Relaxed structures: P63/mmc Hf(0001) on Pm-3m YZn(111)

7 cells of Hf(0001) on 3 of YZn(111), with [1-540] along [1-21]; the film is strained by +3.4% and +3.4% in the plane and −1.2% along its normal. The learned potential PET-MAD placed the film on the substrate, for up to three pairs of terminations. DFT then relaxed up to 6 Å on each side of the interface, with the rest of the substrate held and the rest of the film rigid, and the same atoms of each slab alone.

The interface (Hf35Y18Zn18), relaxed in r2SCAN+rVV10:
71
Lattice="0 8.7029 0 -7.5369 -4.3514 0 0 0 36" pbc="T T F"
Y -5.028 -0.002 6.529
Y -0.003 -0.002 6.529
Y -2.516 4.349 6.529
Zn -5.026 2.898 7.411
Zn -0.001 2.898 7.411
Zn -2.513 7.249 7.411
Y -7.535 1.448 8.462
Y -2.51 1.448 8.462
Y -5.022 5.799 8.462
Zn -7.535 -4.351 9.488
Zn -5.022 0 9.488
Zn -2.51 4.352 9.488
Y -5.026 2.899 10.534
Y -0.001 2.899 10.534
Y -2.513 7.25 10.534
Zn -5.025 -2.901 11.54
Zn -2.512 1.451 11.54
Zn 0 5.802 11.54
Y -0.004 8.698 12.386
Y -5.021 0.001 12.504
Y -2.512 4.347 12.617
Zn -0.091 2.707 13.643
Zn -5.159 3.078 13.641
Zn -2.311 7.275 13.63
Y -4.851 -2.689 14.629
Y -7.445 1.212 14.608
Y -2.78 1.474 14.623
Zn -7.529 -4.347 15.098
Zn -2.524 4.321 15.956
Y -0.008 2.34 16.81
Y -5.504 3.188 16.811
Y -2.003 7.512 16.819
Zn -5.015 -0.008 17.045
Zn -2.948 1.739 17.524
Zn -0.006 5.276 17.518
Zn -4.573 6.047 17.527
Hf -2.513 4.343 19.165
Hf -3.531 -1.189 19.658
Hf -6.785 -0.698 19.665
Hf -1.33 1.241 19.703
Hf -4.736 1.871 19.652
Hf -5.787 4.874 19.711
Hf -0.39 6.9 19.712
Hf -5.007 0 22.035
Hf -2.866 2.562 21.993
Hf -0.766 4.93 22.004
Hf -3.87 5.574 21.99
Hf -7.115 -2.497 22.1
Hf -1.798 -0.576 22.094
Hf -6.107 3.063 22.101
Hf -3.571 -1.247 24.512
Hf -6.802 -0.626 24.512
Hf -1.418 1.239 24.512
Hf -4.648 1.861 24.512
Hf -2.495 4.348 24.512
Hf -5.725 4.969 24.512
Hf -0.341 6.834 24.512
Hf -7.162 -2.492 27.051
Hf -1.779 -0.628 27.051
Hf -5.009 -0.006 27.051
Hf -2.856 2.481 27.051
Hf -6.086 3.102 27.051
Hf -0.702 4.967 27.051
Hf -3.932 5.589 27.051
Hf -3.575 -1.248 29.423
Hf -6.805 -0.627 29.423
Hf -1.421 1.238 29.423
Hf -4.651 1.86 29.423
Hf -2.498 4.346 29.423
Hf -5.728 4.968 29.423
Hf -0.344 6.833 29.423

The strained slab of P63/mmc Hf(0001) alone (Hf35), relaxed in r2SCAN+rVV10:
35
Lattice="0 8.7029 0 -7.5369 -4.3514 0 0 0 23.04" pbc="T T F"
Hf -3.588 -1.275 6.685
Hf -6.819 -0.653 6.684
Hf -1.435 1.212 6.684
Hf -4.665 1.833 6.684
Hf -2.511 4.32 6.684
Hf -5.741 4.941 6.684
Hf -0.358 6.806 6.684
Hf -7.177 -2.502 9.011
Hf -1.793 -0.636 9.012
Hf -5.024 -0.015 9.012
Hf -2.869 2.471 9.012
Hf -6.1 3.093 9.012
Hf -0.716 4.958 9.012
Hf -3.946 5.579 9.012
Hf -3.576 -1.254 11.519
Hf -6.806 -0.632 11.519
Hf -1.423 1.233 11.519
Hf -4.653 1.855 11.519
Hf -2.499 4.341 11.519
Hf -5.73 4.963 11.519
Hf -0.346 6.828 11.519
Hf -7.167 -2.499 14.058
Hf -1.784 -0.634 14.058
Hf -5.014 -0.012 14.058
Hf -2.86 2.474 14.058
Hf -6.09 3.096 14.058
Hf -0.707 4.961 14.058
Hf -3.937 5.582 14.058
Hf -3.579 -1.255 16.431
Hf -6.809 -0.633 16.431
Hf -1.426 1.232 16.431
Hf -4.656 1.853 16.431
Hf -2.503 4.34 16.431
Hf -5.733 4.962 16.431
Hf -0.349 6.827 16.431

The interface (Hf35Y18Zn18), relaxed in r2SCAN+rVV10:
71
Lattice="0 8.7029 0 -7.5369 -4.3514 0 0 0 35.84" pbc="T T F"
Zn -2.512 -1.451 6.598
Zn -5.024 2.901 6.598
Zn 0 2.901 6.598
Y -7.536 1.448 7.252
Y -2.511 1.448 7.252
Y -5.024 5.799 7.252
Zn -5.027 -0.002 8.172
Zn -2.514 4.349 8.172
Zn -0.002 8.701 8.172
Y -5.025 2.898 9.347
Y -0.001 2.898 9.347
Y -2.513 7.25 9.347
Zn -5.023 -2.899 10.337
Zn -7.535 1.452 10.337
Zn -2.511 1.452 10.337
Y -5.025 0 11.362
Y 0 0 11.362
Y -2.512 4.351 11.362
Zn -5.009 2.909 12.428
Zn 0 2.893 12.428
Zn -2.498 7.242 12.424
Y -5.01 -2.89 13.483
Y -7.512 1.44 13.48
Y -2.51 1.43 13.477
Zn -5.017 -0.002 14.316
Zn -0.011 -0.001 14.288
Zn -2.51 4.343 14.318
Y -5.009 2.923 15.483
Y -0.007 2.892 15.481
Y -2.468 7.221 15.483
Zn -2.58 1.429 16.636
Zn -4.994 -2.829 16.659
Zn -7.462 1.392 16.676
Y -7.534 -4.35 17.21
Y -5.006 -0.003 17.242
Y -2.499 4.335 17.355
Hf -3.19 -1.44 19.263
Hf -7.191 -0.852 19.283
Hf -4.699 2.311 19.262
Hf -1.845 1.355 19.368
Hf -5.464 5.262 19.391
Hf -0.257 6.449 19.392
Hf -2.512 4.358 20.079
Hf -4.997 0.019 21.506
Hf -6.004 3.18 21.848
Hf -7.261 -2.448 21.858
Hf -1.772 -0.719 21.857
Hf -2.913 2.29 21.977
Hf -0.504 5.027 21.981
Hf -4.083 5.76 21.98
Hf -3.577 -1.235 24.331
Hf -6.807 -0.614 24.331
Hf -1.424 1.251 24.331
Hf -4.654 1.873 24.331
Hf -2.501 4.359 24.331
Hf -5.731 4.981 24.331
Hf -0.347 6.846 24.331
Hf -7.168 -2.481 26.87
Hf -1.785 -0.616 26.87
Hf -5.015 0.006 26.87
Hf -2.861 2.493 26.87
Hf -6.091 3.114 26.87
Hf -0.708 4.979 26.87
Hf -3.938 5.601 26.87
Hf -3.58 -1.236 29.243
Hf -6.81 -0.615 29.243
Hf -1.427 1.25 29.243
Hf -4.657 1.872 29.243
Hf -2.504 4.358 29.243
Hf -5.734 4.98 29.243
Hf -0.35 6.845 29.243
